Relaxed structures from a DFT study of the CsCl-type RuAl(110) / 14.3 O atoms per nm² / CsCl-type RuAl(110) junction

They can include metastable forms and reference structures, such as a clean host or a free molecule. Learned potentials proposed many of the starting structures, and made any amorphous part.

The stack (Al55O9Ru55), relaxed in r2SCAN under constraints:
119
Lattice="7.3069 0 0 2.4356 8.6113 0 0 0 37" pbc="T T F"
Ru 3.653 0 6.5
Al 6.089 0.861 6.5
Ru 1.218 1.722 6.5
Al 3.653 2.583 6.5
Ru 6.089 3.445 6.5
Al 1.218 4.306 6.5
Ru 3.653 5.167 6.5
Al 6.089 6.028 6.5
Ru 8.525 6.889 6.5
Al 3.653 7.75 6.5
Ru 0 0 8.609
Al 2.436 0.861 8.609
Ru 4.871 1.722 8.609
Al 7.307 2.583 8.609
Ru 2.436 3.445 8.609
Al 4.871 4.306 8.609
Ru 7.307 5.167 8.609
Al 2.436 6.028 8.609
Ru 4.871 6.889 8.609
Al 7.307 7.75 8.609
Al 6.078 0.863 10.682
Ru 1.203 1.703 10.732
Al 3.653 2.582 10.693
Ru 6.091 3.441 10.731
Al 1.223 4.309 10.685
Ru 3.67 5.191 10.735
Al 6.103 6.023 10.682
Ru 8.531 6.904 10.735
Al 3.649 7.756 10.666
Ru 6.082 8.597 10.737
Al 2.476 0.897 12.79
Al 7.33 2.61 12.819
Ru 2.43 3.446 12.79
Al 4.856 4.264 12.819
Al 2.38 5.992 12.793
Al 7.304 7.745 12.802
Ru 4.971 1.67 12.856
Ru 7.222 5.205 12.851
Ru 4.8 6.903 12.89
Ru 2.481 8.598 12.92
Al 3.749 2.584 14.812
Ru 3.677 0.055 14.91
Ru 1.302 1.762 14.92
Ru 6.101 3.423 14.946
Al 8.451 4.306 14.882
Ru 3.575 5.114 14.923
Ru 5.902 6.064 14.95
Ru 8.48 6.81 14.921
Ru 6.222 0.73 15.031
Ru 3.651 7.772 15.02
Al 2.791 1.261 16.999
Al 6.904 7.314 16.991
Al 2.519 6.217 17.065
Al 7.17 2.148 17.217
Al 4.791 4.226 17.21
O 3.993 2.494 17.843
O 6.465 3.698 17.844
O 5.755 6.044 17.878
O 1.504 2.132 17.96
O 3.183 4.799 17.962
O 3.398 7.532 18.004
O 6.232 0.876 18.147
O 8.267 6.628 18.093
O 6.019 8.585 18.14
Al 2.516 3.362 18.905
Al 7.086 5.124 18.909
Al 4.691 1.309 19.047
Al 4.894 7.253 18.987
Al 9.332 8.056 19.062
Ru 8.381 4.208 20.96
Ru 5.853 5.876 21.048
Al 1.25 1.588 21.071
Ru 3.606 2.512 21.09
Al 6.004 3.339 21.145
Al 3.414 5.129 21.083
Ru 8.23 6.822 21.118
Ru 6.121 8.429 21.127
Ru 6.074 0.799 21.173
Ru 3.535 7.667 21.157
Ru 2.425 0.773 23.19
Al 4.828 1.713 23.234
Ru 7.276 2.5 23.209
Al 2.351 3.382 23.193
Ru 4.752 4.272 23.209
Al 7.186 5.059 23.179
Ru 2.274 5.977 23.194
Al 4.755 6.813 23.233
Ru 7.248 7.71 23.231
Al 9.712 8.561 23.263
Ru 5.998 0.783 25.31
Ru 3.565 2.525 25.313
Al 6.012 3.386 25.326
Ru 8.452 4.252 25.306
Ru 6.035 5.993 25.287
Ru 3.581 7.686 25.321
Al 1.131 1.668 25.352
Al 3.588 5.103 25.351
Al 8.478 6.812 25.375
Al 5.985 8.574 25.372
Ru 2.358 0.801 27.431
Al 4.794 1.662 27.431
Ru 7.229 2.523 27.431
Al 2.358 3.385 27.431
Ru 4.794 4.246 27.431
Al 7.229 5.107 27.431
Ru 2.358 5.968 27.431
Al 4.794 6.829 27.431
Ru 7.229 7.69 27.431
Al 9.665 8.551 27.431
Ru 6.012 0.801 29.541
Al 1.14 1.662 29.541
Ru 3.576 2.523 29.541
Al 6.012 3.385 29.541
Ru 8.447 4.246 29.541
Al 3.576 5.107 29.541
Ru 6.012 5.968 29.541
Al 8.447 6.829 29.541
Ru 3.576 7.69 29.541
Al 6.012 8.551 29.541

The stack (Al55O9Ru55), relaxed in r2SCAN under constraints:
119
Lattice="7.3069 0 0 2.4356 8.6113 0 0 0 37" pbc="T T F"
Ru 3.653 0 6.5
Al 6.089 0.861 6.5
Ru 1.218 1.722 6.5
Al 3.653 2.583 6.5
Ru 6.089 3.445 6.5
Al 1.218 4.306 6.5
Ru 3.653 5.167 6.5
Al 6.089 6.028 6.5
Ru 8.525 6.889 6.5
Al 3.653 7.75 6.5
Ru 0 0 8.609
Al 2.436 0.861 8.609
Ru 4.871 1.722 8.609
Al 7.307 2.583 8.609
Ru 2.436 3.445 8.609
Al 4.871 4.306 8.609
Ru 7.307 5.167 8.609
Al 2.436 6.028 8.609
Ru 4.871 6.889 8.609
Al 7.307 7.75 8.609
Al 6.089 0.86 10.636
Ru 3.66 0.016 10.743
Ru 1.21 1.708 10.74
Al 3.625 2.601 10.678
Ru 6.071 3.426 10.737
Al 8.515 4.313 10.694
Ru 3.655 5.166 10.745
Al 6.101 6.024 10.695
Ru 8.543 6.909 10.737
Al 3.681 7.733 10.679
Ru 7.265 0.019 12.83
Al 2.426 0.869 12.827
Ru 4.914 1.705 12.825
Al 7.341 2.628 12.797
Al 4.899 4.327 12.834
Ru 7.309 5.168 12.833
Al 2.415 6.006 12.828
Al 7.276 7.706 12.8
Ru 2.481 3.416 12.861
Ru 4.824 6.924 12.861
Ru 6.096 0.869 14.9
Ru 3.751 2.45 14.905
Ru 3.663 5.172 14.913
Ru 3.571 7.905 14.919
Ru 6.066 8.519 14.935
Ru 1.213 1.857 14.964
Ru 6.202 3.435 14.975
Al 1.29 4.371 14.975
Al 6.037 5.982 14.963
Ru 8.452 6.902 14.961
Al 4.506 3.832 16.977
Al 2.822 6.467 16.979
Al 7.227 7.566 17.117
Al 2.47 0.943 17.236
Al 7.399 2.942 17.308
O 3.28 2.64 17.874
O 3.966 7.701 17.882
O 4.077 0.347 17.998
O 0.828 1.437 17.982
O 5.76 2.999 18.032
O 6.339 6.242 18.04
O 3.707 5.159 18.115
O 8.776 7.131 18.144
O 8.346 4.252 18.18
Al 4.734 1.776 18.946
Al 4.818 6.483 18.985
Al 2.647 8.591 18.956
Al 2.602 3.855 19.053
Al 7.698 5.691 19.085
Ru 6.195 0.914 21.01
Al 3.854 0.002 21.111
Ru 3.66 2.619 21.119
Al 6.019 3.539 21.1
Ru 3.588 5.309 21.148
Ru 8.781 6.917 21.148
Ru 3.861 7.85 21.082
Al 1.269 1.78 21.174
Ru 8.506 4.322 21.202
Ru 6.171 6.072 21.185
Al 0.087 0.061 23.212
Ru 2.519 0.849 23.239
Al 4.918 1.743 23.223
Ru 7.303 2.622 23.239
Ru 4.847 4.349 23.22
Ru 7.431 7.756 23.222
Al 2.443 3.409 23.265
Al 7.302 5.172 23.289
Ru 2.457 6.019 23.256
Al 4.953 6.918 23.268
Ru 6.124 0.869 25.335
Ru 3.705 2.597 25.343
Ru 1.271 4.338 25.339
Ru 3.671 7.739 25.318
Al 3.682 0.018 25.381
Al 1.258 1.735 25.355
Al 6.139 3.453 25.379
Al 3.72 5.159 25.401
Ru 6.127 6.045 25.351
Al 8.537 6.92 25.402
Al 0.041 0.015 27.46
Ru 2.477 0.876 27.46
Al 4.913 1.737 27.46
Ru 7.348 2.598 27.46
Al 2.477 3.459 27.46
Ru 4.913 4.32 27.46
Al 7.348 5.182 27.46
Ru 2.477 6.043 27.46
Al 4.913 6.904 27.46
Ru 7.348 7.765 27.46
Al 3.695 0.015 29.57
Ru 6.13 0.876 29.57
Al 1.259 1.737 29.57
Ru 3.695 2.598 29.57
Al 6.13 3.459 29.57
Ru 1.259 4.32 29.57
Al 3.695 5.182 29.57
Ru 6.13 6.043 29.57
Al 8.566 6.904 29.57
Ru 3.695 7.765 29.57

The stack (Al55O9Ru55), relaxed in r2SCAN under constraints:
119
Lattice="7.3069 0 0 2.4356 8.6113 0 0 0 37" pbc="T T F"
Ru 3.653 0 6.5
Al 6.089 0.861 6.5
Ru 1.218 1.722 6.5
Al 3.653 2.583 6.5
Ru 6.089 3.445 6.5
Al 1.218 4.306 6.5
Ru 3.653 5.167 6.5
Al 6.089 6.028 6.5
Ru 8.525 6.889 6.5
Al 3.653 7.75 6.5
Ru 0 0 8.609
Al 2.436 0.861 8.609
Ru 4.871 1.722 8.609
Al 7.307 2.583 8.609
Ru 2.436 3.445 8.609
Al 4.871 4.306 8.609
Ru 7.307 5.167 8.609
Al 2.436 6.028 8.609
Ru 4.871 6.889 8.609
Al 7.307 7.75 8.609
Al 6.098 0.854 10.688
Ru 1.224 1.73 10.723
Al 3.659 2.579 10.708
Ru 6.085 3.435 10.725
Al 8.517 4.312 10.672
Ru 3.658 5.181 10.731
Al 6.104 6.014 10.682
Ru 8.52 6.892 10.717
Al 3.633 7.769 10.686
Ru 6.085 8.597 10.747
Al 2.45 0.884 12.803
Al 7.321 2.57 12.784
Ru 2.406 3.457 12.843
Al 4.848 4.3 12.794
Al 2.389 6.031 12.771
Al 7.346 7.745 12.805
Ru 4.909 1.715 12.878
Ru 7.251 5.175 12.858
Ru 4.857 6.893 12.875
Ru 2.486 8.591 12.894
Ru 3.727 0.046 14.904
Ru 1.229 1.741 14.943
Ru 3.7 2.689 14.916
Ru 6.094 3.405 14.919
Al 8.453 4.311 14.938
Ru 3.523 5.164 14.903
Ru 8.541 6.852 14.901
Al 6.163 0.769 15.019
Ru 5.947 6.025 14.952
Ru 3.808 7.713 15.007
Al 2.924 1.335 16.994
Al 6.976 7.328 16.955
Al 7.304 2.434 17.096
Al 5.008 4.395 17.235
Al 2.668 6.451 17.228
O 4.071 2.581 17.905
O 3.359 4.923 17.914
O 5.81 6.119 17.876
O 8.302 6.477 17.893
O 6.429 1.104 18.009
O 6.629 3.835 17.989
O 3.799 0.034 18.121
O 1.56 2.007 18.111
O 3.578 7.749 18.148
Al 2.736 3.495 18.941
Al 7.307 5.275 18.909
Al 4.928 1.352 18.99
Al 0.482 0.566 19.069
Al 5.122 7.338 19.055
Ru 1.432 4.431 20.974
Ru 3.694 0.203 21.133
Ru 1.582 1.812 21.126
Ru 3.967 2.752 21.07
Al 6.402 3.505 21.09
Ru 6.213 6.122 21.094
Al 8.567 7.048 21.084
Ru 6.281 0.967 21.168
Al 3.814 5.292 21.156
Ru 3.743 7.834 21.183
Ru 2.571 0.925 23.236
Al 5.064 1.82 23.248
Ru 7.544 2.658 23.203
Al 2.633 3.575 23.188
Ru 5.066 4.362 23.22
Al 7.465 5.255 23.202
Ru 2.543 6.134 23.219
Al 4.992 6.92 23.243
Ru 7.393 7.861 23.201
Al 0.107 0.074 23.274
Ru 6.238 0.948 25.331
Ru 3.783 2.642 25.298
Ru 1.365 4.383 25.315
Al 3.806 5.249 25.335
Ru 6.253 6.11 25.323
Ru 3.82 7.851 25.319
Al 3.833 0.061 25.381
Al 1.342 1.822 25.383
Al 6.23 3.532 25.361
Al 8.687 6.967 25.36
Al 0.153 0.083 27.441
Ru 2.589 0.945 27.441
Al 5.024 1.806 27.441
Ru 7.46 2.667 27.441
Al 2.589 3.528 27.441
Ru 5.024 4.389 27.441
Al 7.46 5.25 27.441
Ru 2.589 6.111 27.441
Al 5.024 6.972 27.441
Ru 7.46 7.834 27.441
Al 3.807 0.083 29.55
Ru 6.242 0.945 29.55
Al 1.371 1.806 29.55
Ru 3.807 2.667 29.55
Al 6.242 3.528 29.55
Ru 1.371 4.389 29.55
Al 3.807 5.25 29.55
Ru 6.242 6.111 29.55
Al 8.678 6.972 29.55
Ru 3.807 7.834 29.55

The stack (Al55O9Ru55), relaxed in r2SCAN under constraints:
119
Lattice="7.3069 0 0 2.4356 8.6113 0 0 0 37" pbc="T T F"
Ru 3.653 0 6.5
Al 6.089 0.861 6.5
Ru 1.218 1.722 6.5
Al 3.653 2.583 6.5
Ru 6.089 3.445 6.5
Al 1.218 4.306 6.5
Ru 3.653 5.167 6.5
Al 6.089 6.028 6.5
Ru 8.525 6.889 6.5
Al 3.653 7.75 6.5
Ru 0 0 8.609
Al 2.436 0.861 8.609
Ru 4.871 1.722 8.609
Al 7.307 2.583 8.609
Ru 2.436 3.445 8.609
Al 4.871 4.306 8.609
Ru 7.307 5.167 8.609
Al 2.436 6.028 8.609
Ru 4.871 6.889 8.609
Al 7.307 7.75 8.609
Al 6.083 0.866 10.698
Ru 1.212 1.73 10.717
Al 3.653 2.58 10.706
Ru 6.089 3.445 10.722
Al 1.218 4.309 10.706
Ru 3.66 5.159 10.717
Al 6.095 6.023 10.698
Ru 8.525 6.892 10.711
Al 3.654 7.75 10.698
Ru 6.089 8.608 10.711
Ru 7.3 0.016 12.786
Al 2.436 0.863 12.799
Ru 4.877 1.726 12.811
Ru 2.436 3.445 12.805
Ru 7.302 5.163 12.81
Al 2.435 6.026 12.799
Ru 4.878 6.874 12.787
Al 7.307 7.75 12.811
Al 7.305 2.592 12.858
Al 4.873 4.297 12.858
Al 3.653 7.75 14.815
Al 6.113 0.868 14.903
Al 3.671 2.588 14.911
Al 8.507 4.302 14.911
Al 6.065 6.021 14.903
Ru 8.543 6.895 14.945
Ru 6.071 8.605 14.944
Ru 1.252 1.711 14.96
Ru 3.619 5.179 14.96
Ru 6.089 3.444 15.068
Al 7.306 7.747 16.969
Al 2.413 0.457 17.091
Al 7.456 2.544 17.137
Al 4.724 4.346 17.138
Al 2.458 6.435 17.092
O 3.654 7.751 17.934
O 3.895 0.121 18.14
O 6.426 1.297 18.095
O 4.068 2.903 18.084
O 8.112 3.987 18.082
O 5.755 5.596 18.093
O 8.285 6.769 18.142
O 1.611 1.689 18.163
O 3.263 5.202 18.161
Al 2.436 3.444 18.805
Al 4.828 1.51 18.923
Al 7.353 5.379 18.924
Al 0.428 0.468 19.085
Al 4.445 6.423 19.084
Ru 8.437 7.03 20.889
Ru 6.183 8.472 20.889
Ru 1.252 1.871 21.08
Ru 6.096 3.444 21.069
Ru 3.626 5.019 21.08
Ru 6.108 0.911 21.209
Ru 3.714 2.475 21.156
Ru 8.473 4.418 21.155
Ru 6.075 5.981 21.209
Ru 3.657 7.751 21.174
Ru 2.478 0.836 23.067
Ru 2.4 6.055 23.067
Ru 7.31 7.751 23.059
Ru 7.317 2.589 23.16
Ru 4.87 4.301 23.16
Al 4.884 1.718 23.312
Al 2.44 3.446 23.259
Al 7.301 5.173 23.311
Al 4.86 6.894 23.281
Al 2.454 8.608 23.281
Al 3.657 0.004 25.347
Ru 6.098 0.856 25.32
Ru 3.656 2.588 25.317
Ru 1.223 4.302 25.317
Ru 6.087 6.035 25.32
Al 8.528 6.886 25.347
Ru 3.657 7.751 25.317
Al 1.238 1.712 25.351
Al 6.093 3.445 25.38
Al 3.641 5.179 25.35
Al 0.004 0.001 27.434
Ru 2.439 0.862 27.434
Al 4.875 1.723 27.434
Ru 7.311 2.584 27.434
Al 2.439 3.445 27.434
Ru 4.875 4.306 27.434
Al 7.311 5.168 27.434
Ru 2.439 6.029 27.434
Al 4.875 6.89 27.434
Ru 7.311 7.751 27.434
Al 3.657 0.001 29.543
Ru 6.093 0.862 29.543
Al 1.222 1.723 29.543
Ru 3.657 2.584 29.543
Al 6.093 3.445 29.543
Ru 1.222 4.306 29.543
Al 3.657 5.168 29.543
Ru 6.093 6.029 29.543
Al 8.529 6.89 29.543
Ru 3.657 7.751 29.543

The stack (Al55O9Ru55), relaxed in r2SCAN under constraints:
119
Lattice="7.3069 0 0 2.4356 8.6113 0 0 0 37" pbc="T T F"
Ru 3.653 0 6.5
Al 6.089 0.861 6.5
Ru 1.218 1.722 6.5
Al 3.653 2.583 6.5
Ru 6.089 3.445 6.5
Al 1.218 4.306 6.5
Ru 3.653 5.167 6.5
Al 6.089 6.028 6.5
Ru 8.525 6.889 6.5
Al 3.653 7.75 6.5
Ru 0 0 8.609
Al 2.436 0.861 8.609
Ru 4.871 1.722 8.609
Al 7.307 2.583 8.609
Ru 2.436 3.445 8.609
Al 4.871 4.306 8.609
Ru 7.307 5.167 8.609
Al 2.436 6.028 8.609
Ru 4.871 6.889 8.609
Al 7.307 7.75 8.609
Al 6.06 0.876 10.677
Ru 1.203 1.701 10.741
Al 3.643 2.589 10.692
Ru 6.1 3.46 10.731
Al 1.24 4.289 10.693
Ru 3.662 5.171 10.722
Al 6.089 6.035 10.673
Al 3.662 7.736 10.66
Ru 6.082 8.607 10.732
Ru 8.526 6.885 10.751
Al 2.467 0.895 12.796
Al 7.297 2.587 12.801
Al 4.845 4.279 12.769
Al 2.47 5.994 12.785
Al 7.322 7.751 12.806
Ru 2.477 8.601 12.835
Ru 4.887 1.705 12.856
Ru 2.39 3.469 12.902
Ru 7.289 5.171 12.895
Ru 4.883 6.905 12.888
Ru 3.693 0.05 14.919
Ru 6.126 0.715 14.914
Ru 1.266 1.751 14.938
Ru 6.02 3.392 14.876
Ru 3.724 5.164 14.885
Ru 3.616 7.819 14.939
Al 3.619 2.648 15.021
Ru 8.362 4.333 15.027
Ru 6.16 6.081 14.966
Ru 8.669 6.777 14.962
Al 6.856 1.941 17.023
Al 5.529 4.768 17.147
Al 2.544 5.717 17.084
Al 2.408 0.995 17.16
Al 7.312 7.728 17.218
O 5.648 8.209 17.925
O 5.667 0.709 17.989
O 0.83 1.123 18.046
O 3.321 2.32 17.998
O 5.966 3.225 17.978
O 1.614 4.464 18.041
O 4.121 5.627 17.967
O 6.582 5.972 18.119
O 8.923 7.005 18.126
Al 4.872 2.079 18.931
Al 5.067 6.851 18.978
Al 9.559 8.543 19.052
Al 2.417 3.339 19.164
Al 8.004 5.589 19.155
Ru 3.774 7.766 21.067
Al 3.781 0.042 21.171
Ru 6.162 0.949 21.199
Ru 3.796 2.611 21.159
Al 6.198 3.538 21.22
Ru 1.323 4.323 21.239
Al 3.75 5.186 21.169
Ru 6.22 6.096 21.202
Al 1.314 1.723 21.251
Ru 8.67 6.975 21.298
Al 0.125 0.051 23.298
Ru 2.56 0.861 23.309
Al 4.966 1.79 23.348
Ru 7.401 2.609 23.322
Al 2.542 3.431 23.329
Ru 4.94 4.368 23.318
Al 7.376 5.18 23.333
Ru 2.549 6.04 23.305
Al 4.975 6.921 23.299
Ru 7.401 7.799 23.308
Ru 6.186 0.88 25.411
Al 1.321 1.753 25.427
Ru 3.753 2.616 25.433
Al 6.188 3.48 25.43
Ru 1.327 4.349 25.408
Ru 6.2 6.079 25.41
Al 8.627 6.922 25.43
Ru 3.741 7.767 25.404
Al 3.73 0.046 25.461
Al 3.78 5.187 25.464
Al 0.101 0.033 27.527
Ru 2.536 0.894 27.527
Al 4.972 1.755 27.527
Ru 7.408 2.617 27.527
Al 2.536 3.478 27.527
Ru 4.972 4.339 27.527
Al 7.408 5.2 27.527
Ru 2.536 6.061 27.527
Al 4.972 6.922 27.527
Ru 7.408 7.783 27.527
Al 3.754 0.033 29.636
Ru 6.19 0.894 29.636
Al 1.318 1.755 29.636
Ru 3.754 2.617 29.636
Al 6.19 3.478 29.636
Ru 1.318 4.339 29.636
Al 3.754 5.2 29.636
Ru 6.19 6.061 29.636
Al 8.625 6.922 29.636
Ru 3.754 7.783 29.636

The stack (Al55O9Ru55), relaxed in r2SCAN under constraints:
119
Lattice="7.3069 0 0 2.4356 8.6113 0 0 0 37" pbc="T T F"
Ru 3.653 0 6.5
Al 6.089 0.861 6.5
Ru 1.218 1.722 6.5
Al 3.653 2.583 6.5
Ru 6.089 3.445 6.5
Al 1.218 4.306 6.5
Ru 3.653 5.167 6.5
Al 6.089 6.028 6.5
Ru 8.525 6.889 6.5
Al 3.653 7.75 6.5
Ru 0 0 8.609
Al 2.436 0.861 8.609
Ru 4.871 1.722 8.609
Al 7.307 2.583 8.609
Ru 2.436 3.445 8.609
Al 4.871 4.306 8.609
Ru 7.307 5.167 8.609
Al 2.436 6.028 8.609
Ru 4.871 6.889 8.609
Al 7.307 7.75 8.609
Al 6.082 0.86 10.673
Ru 1.217 1.713 10.713
Al 3.644 2.582 10.723
Ru 6.067 3.433 10.705
Al 8.514 4.306 10.696
Ru 3.653 5.16 10.742
Al 6.102 6.017 10.698
Ru 8.546 6.895 10.711
Al 3.662 7.736 10.722
Ru 6.087 8.604 10.713
Al 7.264 2.61 12.721
Al 7.334 7.705 12.741
Al 2.434 0.841 12.778
Al 4.885 4.29 12.811
Ru 7.315 5.159 12.836
Al 2.438 6.016 12.82
Ru 7.307 0.022 12.863
Ru 4.849 1.677 12.886
Ru 2.43 3.408 12.895
Ru 4.881 6.895 12.897
Ru 1.154 1.804 14.882
Ru 3.671 5.128 14.908
Ru 6.173 8.498 14.948
Al 6.081 0.865 14.98
Ru 3.578 2.444 14.992
Ru 6.138 3.377 14.954
Al 8.549 4.407 14.973
Al 6.09 5.911 14.973
Ru 8.504 6.952 14.954
Ru 3.687 7.847 14.956
Ru 2.292 0.761 16.742
Al 2.996 6.438 17.025
Al 4.418 3.773 17.118
Al 7.272 2.918 17.205
Al 7.453 7.647 17.238
O 8.371 4.138 17.991
O 3.932 5.242 18.027
O 3.416 2.433 18.065
O 5.791 3.192 18.149
O 8.915 6.803 18.123
O 3.927 7.782 18.084
O 5.618 0.479 18.155
O 0.808 1.635 18.245
O 6.464 6.472 18.233
Al 0.012 0.025 18.898
Al 4.908 1.869 19.033
Al 1.964 2.924 19.03
Al 7.869 5.546 19.006
Al 4.852 6.464 19.035
Ru 6.195 0.776 21.199
Ru 3.662 2.492 21.182
Al 6.057 3.414 21.183
Ru 1.229 4.15 21.177
Ru 3.586 5.139 21.195
Ru 6.211 5.946 21.227
Ru 8.78 6.749 21.223
Ru 3.815 7.731 21.164
Al 6.258 8.503 21.23
Al 1.26 1.625 21.363
Al 4.933 1.646 23.31
Al 2.476 3.316 23.329
Ru 4.877 4.257 23.279
Al 7.349 5.069 23.331
Ru 2.53 5.94 23.326
Al 4.997 6.813 23.301
Ru 7.458 7.637 23.301
Al 2.544 8.565 23.316
Ru 2.547 0.738 23.355
Ru 7.328 2.529 23.35
Ru 6.16 0.773 25.417
Al 1.292 1.634 25.445
Ru 3.734 2.494 25.417
Ru 1.31 4.244 25.4
Ru 6.163 5.941 25.415
Ru 3.716 7.629 25.394
Al 6.166 3.361 25.463
Al 3.761 5.051 25.477
Al 8.573 6.82 25.478
Al 6.163 8.519 25.465
Ru 2.511 0.766 27.536
Al 4.946 1.627 27.536
Ru 7.382 2.488 27.536
Al 2.511 3.349 27.536
Ru 4.946 4.21 27.536
Al 7.382 5.072 27.536
Ru 2.511 5.933 27.536
Al 4.946 6.794 27.536
Ru 7.382 7.655 27.536
Al 2.511 8.516 27.536
Ru 6.164 0.766 29.645
Al 1.293 1.627 29.645
Ru 3.728 2.488 29.645
Al 6.164 3.349 29.645
Ru 1.293 4.21 29.645
Al 3.728 5.072 29.645
Ru 6.164 5.933 29.645
Al 8.6 6.794 29.645
Ru 3.728 7.655 29.645
Al 6.164 8.516 29.645

The stack (Al55O9Ru55), relaxed in r2SCAN under constraints:
119
Lattice="7.3069 0 0 2.4356 8.6113 0 0 0 37" pbc="T T F"
Ru 3.653 0 6.5
Al 6.089 0.861 6.5
Ru 1.218 1.722 6.5
Al 3.653 2.583 6.5
Ru 6.089 3.445 6.5
Al 1.218 4.306 6.5
Ru 3.653 5.167 6.5
Al 6.089 6.028 6.5
Ru 8.525 6.889 6.5
Al 3.653 7.75 6.5
Ru 0 0 8.609
Al 2.436 0.861 8.609
Ru 4.871 1.722 8.609
Al 7.307 2.583 8.609
Ru 2.436 3.445 8.609
Al 4.871 4.306 8.609
Ru 7.307 5.167 8.609
Al 2.436 6.028 8.609
Ru 4.871 6.889 8.609
Al 7.307 7.75 8.609
Al 6.094 0.861 10.648
Ru 3.66 0.024 10.737
Ru 1.218 1.716 10.715
Al 3.632 2.609 10.68
Ru 6.08 3.437 10.723
Al 1.219 4.311 10.705
Ru 3.66 5.171 10.738
Al 6.105 6.03 10.707
Ru 8.541 6.905 10.739
Al 3.671 7.743 10.687
Al 2.409 0.867 12.802
Ru 4.894 1.721 12.829
Al 7.348 2.605 12.758
Al 4.893 4.334 12.817
Al 2.435 5.998 12.821
Al 7.263 7.708 12.797
Ru 7.252 0.028 12.852
Ru 2.496 3.404 12.899
Ru 7.326 5.142 12.859
Ru 4.82 6.923 12.86
Ru 6.002 0.852 14.926
Ru 1.156 1.739 14.912
Ru 6.155 3.396 14.94
Al 6.047 6.04 14.919
Ru 8.459 6.868 14.925
Ru 6.004 8.567 14.943
Ru 3.824 2.463 14.964
Al 1.387 4.385 14.986
Ru 3.724 5.15 14.986
Ru 3.486 7.839 14.954
O 7.87 3.362 16.22
Al 7.339 7.85 16.963
Al 2.254 0.378 17.139
Al 4.974 4.41 17.125
Al 2.648 6.355 17.052
Al 7.448 2.851 17.854
O 3.933 0.405 18.033
O 5.667 2.91 18.036
O 1.004 1.348 18.119
O 5.972 5.709 18.089
O 8.458 6.894 18.095
O 3.795 7.539 18.058
O 3.513 5.003 18.184
O 8.274 4.132 18.764
Al 4.762 1.677 19.137
Al 7.461 5.732 19.176
Al 4.64 6.327 19.227
Al 0.332 0.058 19.253
Al 2.668 3.944 19.427
Ru 6.171 0.872 21.127
Ru 3.593 2.534 21.204
Ru 6.097 6.017 21.344
Ru 8.714 6.867 21.33
Ru 3.8 7.798 21.295
Al 6.251 8.533 21.276
Al 1.226 1.738 21.414
Al 5.925 3.475 21.365
Ru 8.409 4.291 21.437
Ru 3.533 5.294 21.388
Ru 2.466 0.784 23.429
Al 4.85 1.675 23.391
Ru 7.232 2.543 23.449
Al 2.376 3.337 23.441
Ru 7.352 7.693 23.411
Al 2.45 8.596 23.406
Ru 4.761 4.262 23.457
Al 7.208 5.102 23.491
Ru 2.341 5.934 23.464
Al 4.873 6.843 23.479
Ru 6.041 0.793 25.526
Ru 3.624 2.52 25.544
Ru 8.493 4.251 25.544
Ru 3.59 7.666 25.52
Al 1.184 1.652 25.553
Al 6.057 3.374 25.586
Al 3.627 5.089 25.605
Ru 6.045 5.969 25.555
Al 8.456 6.842 25.6
Al 6.037 8.555 25.58
Ru 2.397 0.802 27.66
Al 4.832 1.663 27.66
Ru 7.268 2.524 27.66
Al 2.397 3.385 27.66
Ru 4.832 4.246 27.66
Al 7.268 5.107 27.66
Ru 2.397 5.968 27.66
Al 4.832 6.829 27.66
Ru 7.268 7.691 27.66
Al 9.704 8.552 27.66
Ru 6.05 0.802 29.769
Al 1.179 1.663 29.769
Ru 3.614 2.524 29.769
Al 6.05 3.385 29.769
Ru 8.486 4.246 29.769
Al 3.614 5.107 29.769
Ru 6.05 5.968 29.769
Al 8.486 6.829 29.769
Ru 3.614 7.691 29.769
Al 6.05 8.552 29.769
